Relaxed structures: Fm-3m ScAs(100) on P4/mmm TiAlN2(001) [rock salt (100)]

5 cells of ScAs(100) on 9 of TiAlN2(001), with [031] along [100]; the film is strained by +1.4% and +1.4% in the plane and −0.4% along its normal. The learned potential PET-MAD placed the film on the substrate, for up to three pairs of terminations. DFT then relaxed up to 6 Å on each side of the interface, with the rest of the substrate held and the rest of the film rigid, and the same atoms of each slab alone.

The interface (27 Al, 25 As, 54 N, 25 Sc and 27 Ti atoms), relaxed in r2SCAN+rVV10:
158
Lattice="8.7701 0 0 0 8.7701 0 0 0 38.4" pbc="T T F"
N 1.457 1.462 7.076
N 4.38 1.462 7.076
N 7.304 1.462 7.076
N 1.457 4.386 7.076
N 4.38 4.386 7.076
N 7.304 4.386 7.076
N 1.457 7.309 7.076
N 4.38 7.309 7.076
N 7.304 7.309 7.076
Al 0 0.003 7.162
Al 2.923 0.003 7.162
Al 5.846 0.003 7.162
Al 0 2.926 7.162
Al 2.923 2.926 7.162
Al 5.846 2.926 7.162
Al 0 5.849 7.162
Al 2.923 5.849 7.162
Al 5.846 5.849 7.162
N -0.001 0 9.24
N 2.923 0 9.24
N 5.846 0 9.24
Ti 1.461 1.462 9.234
Ti 4.385 1.462 9.234
Ti 7.308 1.462 9.234
N -0.001 2.923 9.24
N 2.923 2.923 9.24
N 5.846 2.923 9.24
Ti 1.461 4.385 9.234
Ti 4.385 4.385 9.234
Ti 7.308 4.385 9.234
N -0.001 5.846 9.24
N 2.923 5.846 9.24
N 5.846 5.846 9.24
Ti 1.461 7.308 9.234
Ti 4.385 7.308 9.234
Ti 7.308 7.308 9.234
Al 0 0 11.318
Al 2.923 0 11.318
Al 5.847 0 11.318
N 1.462 1.462 11.318
N 4.385 1.462 11.318
N 7.308 1.462 11.318
Al 0 2.923 11.318
Al 2.923 2.923 11.318
Al 5.847 2.923 11.318
N 1.462 4.385 11.318
N 4.385 4.385 11.318
N 7.308 4.385 11.318
Al 0 5.847 11.318
Al 2.923 5.847 11.318
Al 5.847 5.847 11.318
N 1.462 7.308 11.318
N 4.385 7.308 11.318
N 7.308 7.308 11.318
N 2.939 0.003 13.401
N 5.825 0 13.401
Ti 1.421 1.445 13.42
Ti 7.341 1.427 13.423
Ti 4.396 1.503 13.414
N 0 2.946 13.399
N 2.916 2.904 13.395
N 5.858 2.916 13.396
Ti 1.517 4.381 13.417
Ti 4.372 4.398 13.424
Ti 7.269 4.383 13.414
N 8.769 5.832 13.402
N 2.907 5.863 13.392
N 5.865 5.857 13.396
Ti 1.443 7.331 13.418
Ti 4.381 7.255 13.418
Ti 7.333 7.348 13.42
N 0.009 8.764 13.384
Al 2.901 0.003 15.49
N 7.329 1.441 15.511
N 1.442 1.45 15.513
N 4.387 1.484 15.475
Al 2.932 2.932 15.544
Al 5.847 2.935 15.526
Al 8.768 2.9 15.509
N 1.49 4.386 15.49
N 4.381 4.393 15.499
N 7.288 4.383 15.475
Al 0.017 5.87 15.489
Al 5.83 5.854 15.54
N 1.45 7.323 15.518
N 4.385 7.281 15.491
N 7.326 7.333 15.513
Al 5.874 8.756 15.507
Al 0.005 0.006 15.623
Al 2.923 5.832 15.57
N 2.932 0.023 17.42
N 0.018 5.838 17.418
Ti 4.446 1.437 17.545
N 2.956 2.922 17.534
N 5.85 2.939 17.499
N 8.744 2.932 17.458
Ti 7.321 4.444 17.544
N 5.839 5.851 17.529
N 5.84 8.752 17.457
Ti 1.437 4.323 17.628
N 2.919 5.822 17.592
Ti 4.331 7.325 17.618
Ti 1.482 1.496 17.732
Ti 7.285 1.469 17.732
Ti 1.488 7.308 17.726
Ti 7.321 7.287 17.719
N 0.009 0.01 17.788
Ti 4.393 4.383 17.763
Sc 0.115 0.059 20.271
As 6.276 1.043 20.298
As 1.113 2.761 20.256
As 8.008 6.198 20.284
As 2.845 7.948 20.267
As 4.601 4.462 20.419
Sc 3.654 1.895 20.612
Sc 7.209 3.571 20.633
Sc 2.031 5.392 20.551
Sc 5.463 7.091 20.611
As 0.193 0.101 23.065
Sc 6.365 0.975 23.15
Sc 1.074 2.703 23.148
Sc 8.087 6.277 23.144
Sc 2.785 7.981 23.146
As 3.702 1.835 23.177
As 7.226 3.615 23.186
Sc 4.568 4.483 23.183
As 1.93 5.352 23.154
As 5.443 7.13 23.178
Sc 0.191 0.098 25.862
As 6.33 0.975 25.862
Sc 3.699 1.852 25.862
As 1.067 2.729 25.862
Sc 7.207 3.606 25.862
As 4.576 4.483 25.862
Sc 1.944 5.36 25.862
As 8.084 6.237 25.862
Sc 5.453 7.114 25.862
As 2.821 7.991 25.862
As 0.19 0.099 28.566
Sc 6.332 0.978 28.59
As 3.698 1.853 28.566
Sc 1.07 2.732 28.59
As 7.206 3.607 28.566
Sc 4.578 4.486 28.59
As 1.944 5.361 28.566
Sc 8.086 6.24 28.59
As 5.452 7.115 28.566
Sc 2.824 7.994 28.59
Sc 0.191 0.105 31.191
Sc 3.699 1.859 31.191
Sc 7.207 3.613 31.191
Sc 1.945 5.367 31.191
Sc 5.453 7.121 31.191
As 6.333 0.979 31.367
As 1.071 2.733 31.367
As 4.579 4.487 31.367
As 8.087 6.241 31.367
As 2.825 7.995 31.367

The strained slab of Fm-3m ScAs(100) alone (25 As and 25 Sc atoms), relaxed in r2SCAN+rVV10:
50
Lattice="8.7701 0 0 0 8.7701 0 0 0 25.6" pbc="T T F"
As 6.365 0.992 7.295
As 1.103 2.747 7.294
As 4.611 4.501 7.295
As 8.118 6.255 7.295
As 2.856 8.009 7.296
Sc 0.224 0.118 7.471
Sc 3.731 1.873 7.471
Sc 7.239 3.627 7.472
Sc 1.976 5.381 7.472
Sc 5.485 7.135 7.472
As 0.222 0.114 10.097
Sc 6.363 0.991 10.07
As 3.73 1.866 10.097
Sc 1.099 2.744 10.07
As 7.238 3.622 10.097
Sc 4.608 4.498 10.07
As 1.976 5.375 10.097
Sc 8.116 6.253 10.071
As 5.484 7.128 10.097
Sc 2.855 8.007 10.07
Sc 0.223 0.113 12.801
As 6.362 0.99 12.801
Sc 3.731 1.867 12.801
As 1.1 2.744 12.801
Sc 7.239 3.621 12.801
As 4.608 4.498 12.801
Sc 1.977 5.375 12.801
As 8.116 6.252 12.801
Sc 5.485 7.129 12.801
As 2.854 8.006 12.801
As 0.223 0.114 15.504
Sc 6.365 0.992 15.528
As 3.731 1.868 15.504
Sc 1.103 2.746 15.528
As 7.239 3.622 15.504
Sc 4.611 4.5 15.528
As 1.977 5.376 15.504
Sc 8.119 6.255 15.528
As 5.485 7.13 15.504
Sc 2.857 8.008 15.528
Sc 0.224 0.119 18.129
Sc 3.732 1.873 18.129
Sc 7.24 3.627 18.129
Sc 1.978 5.381 18.129
Sc 5.486 7.135 18.129
As 6.365 0.993 18.306
As 1.103 2.747 18.306
As 4.612 4.501 18.306
As 8.12 6.255 18.306
As 2.857 8.009 18.306

The interface (27 Al, 25 As, 54 N, 25 Sc and 27 Ti atoms), relaxed in r2SCAN+rVV10:
158
Lattice="8.7701 0 0 0 8.7701 0 0 0 38.4" pbc="T T F"
N 2.918 -0.001 7.107
N 5.842 -0.001 7.107
N 8.765 -0.001 7.107
N 2.918 2.923 7.107
N 5.842 2.923 7.107
N 8.765 2.923 7.107
N 2.918 5.846 7.107
N 5.842 5.846 7.107
N 8.765 5.846 7.107
Ti 1.457 1.46 7.157
Ti 4.38 1.46 7.157
Ti 7.303 1.46 7.157
Ti 1.457 4.384 7.157
Ti 4.38 4.384 7.157
Ti 7.303 4.384 7.157
Ti 1.457 7.307 7.157
Ti 4.38 7.307 7.157
Ti 7.303 7.307 7.157
Al 0 0 9.164
Al 2.924 0 9.164
Al 5.847 0 9.164
N 1.46 1.462 9.164
N 4.384 1.462 9.164
N 7.307 1.462 9.164
Al 0 2.924 9.164
Al 2.924 2.924 9.164
Al 5.847 2.924 9.164
N 1.46 4.385 9.164
N 4.384 4.385 9.164
N 7.307 4.385 9.164
Al 0 5.847 9.164
Al 2.924 5.847 9.164
Al 5.847 5.847 9.164
N 1.46 7.309 9.164
N 4.384 7.309 9.164
N 7.307 7.309 9.164
N 0 0 11.244
N 2.923 0 11.244
N 5.847 0 11.244
Ti 1.462 1.462 11.244
Ti 4.385 1.462 11.244
Ti 7.308 1.462 11.244
N 0 2.923 11.244
N 2.923 2.923 11.244
N 5.847 2.923 11.244
Ti 1.462 4.385 11.244
Ti 4.385 4.385 11.244
Ti 7.308 4.385 11.244
N 0 5.847 11.244
N 2.923 5.847 11.244
N 5.847 5.847 11.244
Ti 1.462 7.308 11.244
Ti 4.385 7.308 11.244
Ti 7.308 7.308 11.244
Al 5.846 0.003 13.348
N 1.469 1.462 13.338
N 4.378 1.465 13.325
N 7.312 1.462 13.322
Al 0.002 2.924 13.333
N 1.467 4.391 13.338
N 4.382 4.387 13.326
N 7.311 4.388 13.322
Al 5.85 5.852 13.348
N 1.465 7.31 13.323
N 4.378 7.31 13.343
N 7.314 7.313 13.331
Al 0 0.001 13.373
Al 2.926 0.002 13.356
Al 2.929 2.929 13.37
Al 5.844 2.924 13.372
Al 2.927 5.846 13.358
Al 8.766 5.854 13.373
N 2.917 0.002 15.432
N 5.848 0.023 15.372
N 2.949 2.939 15.447
N 5.838 2.921 15.401
N 8.761 2.923 15.358
N 2.917 5.842 15.434
N 5.864 5.841 15.374
N 8.764 5.872 15.427
Ti 1.517 7.31 15.442
N 0.01 8.762 15.431
Ti 4.369 1.399 15.466
Ti 1.449 1.532 15.488
Ti 7.35 1.472 15.465
Ti 1.428 4.33 15.483
Ti 7.346 4.373 15.462
Ti 4.393 4.462 15.467
Ti 4.426 7.306 15.515
Ti 7.211 7.328 15.486
Al 5.849 2.922 17.389
N 4.383 1.484 17.5
N 7.307 1.462 17.534
N 4.44 4.385 17.503
N 7.304 4.359 17.529
Al 8.763 5.881 17.465
N 1.451 7.302 17.452
Al 0.022 8.76 17.482
N 1.501 1.464 17.616
Al 2.974 2.962 17.635
N 1.423 4.434 17.608
Al 2.904 5.832 17.597
N 7.323 7.356 17.562
Al 2.891 8.75 17.604
N 4.349 7.282 17.719
Al 5.822 0.085 17.87
Al 8.73 2.91 17.945
Al 5.913 5.816 17.866
As 5.169 0.73 20.411
As 3.329 4.184 20.393
As 6.821 5.956 20.405
As 1.565 7.772 20.438
As 8.584 2.514 20.46
Sc 4.205 6.931 20.515
Sc 2.411 1.584 20.619
Sc 0.778 5.089 20.641
Sc 5.966 3.386 20.736
Sc 7.719 8.584 20.686
As 2.474 1.606 23.232
As 0.699 5.127 23.239
As 4.21 6.86 23.198
Sc 5.102 0.69 23.257
Sc 8.62 2.499 23.271
As 5.965 3.349 23.277
Sc 3.322 4.237 23.251
Sc 6.817 5.993 23.258
Sc 1.607 7.753 23.258
As 7.733 8.618 23.258
As 5.093 0.726 25.956
Sc 2.462 1.603 25.956
As 8.601 2.481 25.956
Sc 5.97 3.357 25.956
As 3.339 4.234 25.956
Sc 0.708 5.111 25.956
As 6.847 5.988 25.956
Sc 4.216 6.865 25.956
As 1.585 7.742 25.956
Sc 7.724 8.62 25.956
Sc 5.096 0.729 28.684
As 2.462 1.605 28.66
Sc 8.604 2.483 28.684
As 5.97 3.358 28.66
Sc 3.342 4.237 28.684
As 0.708 5.113 28.66
Sc 6.85 5.991 28.684
As 4.216 6.867 28.66
Sc 1.588 7.745 28.684
As 7.724 8.621 28.66
Sc 2.463 1.61 31.285
Sc 5.971 3.364 31.285
Sc 0.709 5.118 31.285
Sc 4.217 6.872 31.285
Sc 7.725 8.626 31.285
As 5.097 0.73 31.461
As 8.605 2.484 31.461
As 3.343 4.238 31.461
As 6.851 5.992 31.461
As 1.589 7.746 31.461
